Relaxed crystal structures

LiYS2 (P-3m1), relaxed in r2SCAN:
{"group": "P-3m1", "cell": {"a": 3.855, "c": 6.471}, "sites": [["Li", "1b", 0, 0, 0.5], ["Y", "1a", 0, 0, 0], ["S", "2d", "1/3", "2/3", 0.2464]]}

LiYS2 (P3m1), relaxed in r2SCAN:
{"group": "P3m1", "cell": {"a": 3.96, "c": 6.581}, "sites": [["Li", "1b", "1/3", "2/3", 0.623], ["Y", "1a", 0, 0, 0.0485], ["S", "1b", "1/3", "2/3", 0.2608], ["S", "1c", "2/3", "1/3", 0.7997]]}

LiYS2 (I41/amd), relaxed in r2SCAN:
{"group": "I4_1/amd", "origin": 1, "cell": {"a": 5.429, "c": 11.188}, "sites": [["Y", "4a", 0, 0, 0], ["Li", "4b", 0, 0, 0.5], ["S", "8e", 0, 0, 0.2437]]}
